Relaxed structures: C2/m In2Ge2O7(010) on Fm-3m Xe(111)

3 cells of In2Ge2O7(010) on 6 of Xe(111), with [101] along [1-21]; the film is strained by +2.0% and −1.5% in the plane and −0.3% along its normal. The learned potential PET-MAD placed the film on the substrate, for up to three pairs of terminations. DFT then relaxed up to 6 Å on each side of the interface, with the rest of the substrate held and the rest of the film rigid, and the same atoms of each slab alone.

The interface (30 Ge, 30 In, 105 O and 36 Xe atoms), relaxed in r2SCAN+rVV10:
201
Lattice="0 7.4966 0 -12.9845 0 0 0 0 56" pbc="T T F"
Xe -10.829 1.24 7.088
Xe -6.501 1.24 7.088
Xe -2.173 1.24 7.088
Xe -8.665 4.989 7.088
Xe -4.337 4.989 7.088
Xe -0.009 4.989 7.088
Xe -8.668 2.498 10.701
Xe -4.34 2.498 10.701
Xe -0.012 2.498 10.701
Xe -10.832 6.246 10.701
Xe -6.504 6.246 10.701
Xe -2.176 6.246 10.701
Xe -8.656 0 14.312
Xe -4.328 0 14.312
Xe 0 0 14.312
Xe -10.82 3.748 14.312
Xe -6.492 3.748 14.312
Xe -2.164 3.748 14.312
Xe -10.82 1.249 17.846
Xe -6.492 1.249 17.846
Xe -2.164 1.249 17.846
Xe -8.656 4.998 17.846
Xe -4.328 4.998 17.846
Xe 0 4.998 17.846
Xe -4.346 2.517 21.443
Xe -10.766 6.238 21.425
Xe -2.141 6.236 21.413
Xe -12.969 2.508 21.508
Xe -6.466 6.24 21.471
Xe -8.667 2.533 21.618
Xe -12.909 7.294 24.916
Xe -4.316 0.103 24.957
Xe -8.618 7.397 25.047
Xe -2.192 3.727 25.052
Xe -10.787 3.516 25.742
Xe -6.532 3.819 25.731
O -12.809 0.656 28.096
O -8.908 1.654 28.092
O -4.155 3.1 28.107
O -0.271 4.148 28.109
O -8.506 5.603 28.094
O -4.603 6.598 28.092
In -10.864 1.177 28.269
In -2.214 3.625 28.282
In -6.549 6.077 28.267
O -6.519 2.331 29.186
O -10.896 4.926 29.195
O -2.214 7.375 29.163
Ge -0.784 0.78 29.57
Ge -7.971 1.458 29.573
Ge -5.108 3.263 29.579
Ge -12.305 3.989 29.583
Ge -9.442 5.796 29.576
Ge -3.645 6.472 29.566
O -11.567 2.399 29.844
O -1.494 2.379 29.842
O -5.843 4.854 29.839
O -2.933 4.874 29.84
O -7.273 7.343 29.821
O -10.135 7.41 29.821
O -12.947 0.286 31.052
O -8.774 1.962 31.064
O -4.294 2.783 31.07
O -0.139 4.464 31.073
O -8.637 5.29 31.064
O -4.466 6.965 31.05
In -10.865 1.129 31.439
In -2.216 3.625 31.447
In -6.545 6.121 31.437
In -4.38 1.122 32.372
In -8.706 3.626 32.369
In -0.05 6.129 32.372
O -6.399 0.338 32.651
O -2.359 1.905 32.652
O -10.722 2.838 32.655
O -6.69 4.412 32.654
O -2.071 5.345 32.652
O -11.016 6.911 32.651
Ge -7.276 0.843 34.087
Ge -1.486 1.408 34.089
O -5.182 2.26 34.088
O -0.059 2.386 34.094
O -7.89 2.496 34.088
Ge -11.604 3.342 34.087
Ge -5.815 3.907 34.089
O -9.51 4.759 34.088
O -4.387 4.885 34.094
O -12.218 4.995 34.088
Ge -2.948 5.84 34.087
Ge -10.143 6.405 34.089
O -0.854 7.258 34.088
O -8.716 7.384 34.094
O -3.562 7.494 34.088
O -6.423 0.364 35.552
O -2.334 1.888 35.556
O -10.752 2.863 35.552
O -6.662 4.387 35.556
O -2.095 5.362 35.552
O -10.99 6.886 35.556
In -4.378 1.126 35.789
In -8.706 3.625 35.789
In -0.05 6.124 35.789
In -10.87 1.126 36.776
In -2.213 3.624 36.776
In -6.541 6.123 36.776
O -12.919 0.366 37.011
O -8.825 1.891 37.012
O -4.263 2.865 37.011
O -0.169 4.389 37.012
O -8.591 5.363 37.011
O -4.497 6.888 37.012
Ge -0.784 0.843 38.477
Ge -7.979 1.408 38.479
O -11.674 2.26 38.478
O -6.551 2.386 38.484
O -1.398 2.496 38.478
Ge -5.112 3.342 38.477
Ge -12.307 3.907 38.479
O -3.018 4.759 38.478
O -10.88 4.885 38.484
O -5.726 4.995 38.478
Ge -9.44 5.84 38.477
Ge -3.651 6.405 38.479
O -7.346 7.258 38.478
O -2.223 7.384 38.484
O -10.054 7.494 38.478
O -12.916 0.364 39.942
O -8.826 1.888 39.946
O -4.259 2.863 39.942
O -0.17 4.387 39.946
O -8.588 5.362 39.942
O -4.498 6.886 39.946
In -10.87 1.126 40.179
In -2.214 3.625 40.179
In -6.542 6.124 40.179
In -4.377 1.126 41.166
In -8.706 3.624 41.166
In -0.049 6.123 41.166
O -6.427 0.366 41.401
O -2.333 1.891 41.402
O -10.755 2.865 41.401
O -6.662 4.389 41.402
O -2.099 5.363 41.401
O -10.99 6.888 41.402
Ge -7.276 0.843 42.867
Ge -1.486 1.408 42.869
O -5.182 2.26 42.868
O -0.059 2.386 42.874
O -7.89 2.496 42.868
Ge -11.604 3.342 42.867
Ge -5.815 3.907 42.869
O -9.51 4.759 42.868
O -4.387 4.885 42.874
O -12.218 4.995 42.868
Ge -2.948 5.84 42.867
Ge -10.143 6.405 42.869
O -0.854 7.258 42.868
O -8.716 7.384 42.874
O -3.562 7.494 42.868
O -6.395 0.342 44.3
O -2.363 1.908 44.306
O -10.723 2.841 44.3
O -6.691 4.407 44.306
O -2.067 5.34 44.3
O -11.019 6.906 44.306
In -4.378 1.125 44.587
In -8.707 3.624 44.587
In -0.05 6.122 44.587
In -10.87 1.127 45.513
In -2.213 3.626 45.513
In -6.541 6.125 45.513
O -12.935 0.27 45.92
O -8.806 1.977 45.917
O -4.279 2.769 45.92
O -0.15 4.476 45.917
O -8.607 5.268 45.92
O -4.478 6.975 45.917
O -11.589 2.384 47.115
O -1.473 2.378 47.11
O -5.801 4.877 47.11
O -2.932 4.883 47.115
O -10.129 7.376 47.11
O -7.261 7.381 47.115
Ge -0.783 0.774 47.395
Ge -7.984 1.474 47.4
Ge -5.111 3.273 47.395
Ge -12.312 3.973 47.4
Ge -9.439 5.772 47.395
Ge -3.656 6.472 47.4
O -6.56 2.395 47.782
O -10.888 4.894 47.782
O -2.231 7.392 47.782
In -10.874 1.12 48.659
In -2.217 3.619 48.659
In -6.546 6.118 48.659
O -12.812 0.627 48.872
O -8.938 1.62 48.879
O -4.155 3.126 48.872
O -0.282 4.119 48.879
O -8.483 5.625 48.872
O -4.61 6.618 48.879

The strained slab of C2/m In2Ge2O7(010) alone (30 Ge, 30 In and 105 O atoms), relaxed in r2SCAN+rVV10:
165
Lattice="0 7.4966 0 -12.9845 0 0 0 0 34.56" pbc="T T F"
O -12.812 0.629 6.886
O -8.932 1.621 6.886
O -4.155 3.129 6.887
O -0.275 4.121 6.886
O -8.483 5.627 6.887
O -4.603 6.619 6.886
In -10.872 1.125 7.096
In -2.215 3.624 7.095
In -6.543 6.123 7.096
O -6.546 2.38 7.968
O -10.875 4.879 7.968
O -2.219 7.379 7.968
Ge -0.783 0.776 8.362
Ge -7.976 1.475 8.362
Ge -5.111 3.275 8.362
Ge -12.304 3.974 8.362
Ge -9.439 5.774 8.362
Ge -3.648 6.473 8.362
O -11.588 2.378 8.644
O -1.492 2.375 8.645
O -5.821 4.874 8.645
O -2.931 4.877 8.643
O -10.149 7.373 8.644
O -7.26 7.376 8.644
O -12.95 0.277 9.847
O -8.792 1.974 9.848
O -4.293 2.776 9.846
O -0.135 4.473 9.849
O -8.621 5.275 9.847
O -4.464 6.972 9.849
In -10.87 1.126 10.246
In -2.213 3.625 10.245
In -6.542 6.124 10.246
In -4.378 1.127 11.169
In -8.707 3.625 11.169
In -0.05 6.124 11.169
O -6.396 0.341 11.456
O -2.361 1.911 11.455
O -10.724 2.84 11.456
O -6.69 4.409 11.455
O -2.068 5.339 11.456
O -11.018 6.908 11.455
Ge -7.276 0.843 12.889
Ge -1.486 1.408 12.89
O -5.182 2.26 12.889
O -0.059 2.386 12.896
O -7.89 2.496 12.889
Ge -11.604 3.342 12.889
Ge -5.814 3.907 12.89
O -9.51 4.759 12.889
O -4.387 4.885 12.896
O -12.218 4.995 12.889
Ge -2.947 5.841 12.889
Ge -10.142 6.406 12.89
O -0.853 7.258 12.889
O -8.715 7.384 12.896
O -3.562 7.494 12.889
O -6.423 0.364 14.353
O -2.334 1.889 14.357
O -10.751 2.863 14.353
O -6.662 4.388 14.357
O -2.095 5.362 14.353
O -10.99 6.886 14.357
In -4.378 1.126 14.59
In -8.706 3.625 14.59
In -0.05 6.124 14.59
In -10.869 1.126 15.578
In -2.213 3.625 15.578
In -6.541 6.123 15.578
O -12.919 0.366 15.813
O -8.825 1.891 15.814
O -4.263 2.865 15.813
O -0.169 4.39 15.814
O -8.591 5.364 15.813
O -4.497 6.889 15.814
Ge -0.783 0.843 17.279
Ge -7.978 1.408 17.28
O -11.674 2.26 17.279
O -6.551 2.386 17.286
O -1.398 2.496 17.279
Ge -5.112 3.342 17.279
Ge -12.306 3.907 17.28
O -3.018 4.759 17.279
O -10.879 4.885 17.286
O -5.726 4.995 17.279
Ge -9.44 5.841 17.279
Ge -3.65 6.406 17.28
O -7.346 7.258 17.279
O -2.223 7.384 17.286
O -10.054 7.494 17.279
O -12.915 0.364 18.743
O -8.826 1.889 18.747
O -4.259 2.863 18.743
O -0.17 4.388 18.747
O -8.587 5.362 18.743
O -4.498 6.886 18.747
In -10.87 1.126 18.98
In -2.214 3.625 18.98
In -6.542 6.124 18.98
In -4.377 1.126 19.968
In -8.705 3.625 19.968
In -0.049 6.123 19.968
O -6.427 0.366 20.202
O -2.333 1.891 20.204
O -10.755 2.865 20.202
O -6.661 4.39 20.204
O -2.098 5.364 20.202
O -10.989 6.889 20.204
Ge -7.276 0.843 21.669
Ge -1.486 1.408 21.67
O -5.182 2.26 21.669
O -0.059 2.386 21.676
O -7.89 2.496 21.669
Ge -11.604 3.342 21.669
Ge -5.814 3.907 21.67
O -9.51 4.759 21.669
O -4.387 4.885 21.676
O -12.218 4.995 21.669
Ge -2.947 5.841 21.669
Ge -10.142 6.406 21.67
O -0.853 7.258 21.669
O -8.715 7.384 21.676
O -3.562 7.494 21.669
O -6.394 0.342 23.102
O -2.363 1.909 23.108
O -10.723 2.841 23.102
O -6.691 4.407 23.108
O -2.066 5.34 23.102
O -11.019 6.906 23.108
In -4.378 1.125 23.388
In -8.706 3.624 23.388
In -0.05 6.123 23.388
In -10.869 1.127 24.314
In -2.213 3.626 24.314
In -6.541 6.125 24.314
O -12.935 0.27 24.722
O -8.806 1.978 24.719
O -4.279 2.769 24.722
O -0.149 4.476 24.719
O -8.607 5.268 24.722
O -4.477 6.975 24.719
O -11.588 2.384 25.916
O -1.473 2.378 25.912
O -5.801 4.877 25.912
O -2.932 4.883 25.916
O -10.129 7.376 25.912
O -7.26 7.382 25.916
Ge -0.782 0.774 26.197
Ge -7.984 1.474 26.202
Ge -5.111 3.273 26.197
Ge -12.312 3.973 26.202
Ge -9.439 5.772 26.197
Ge -3.655 6.472 26.202
O -6.559 2.395 26.583
O -10.887 4.894 26.583
O -2.231 7.393 26.583
In -10.873 1.12 27.46
In -2.217 3.619 27.46
In -6.545 6.118 27.46
O -12.811 0.627 27.674
O -8.938 1.62 27.68
O -4.155 3.126 27.674
O -0.281 4.119 27.68
O -8.483 5.625 27.674
O -4.61 6.618 27.68
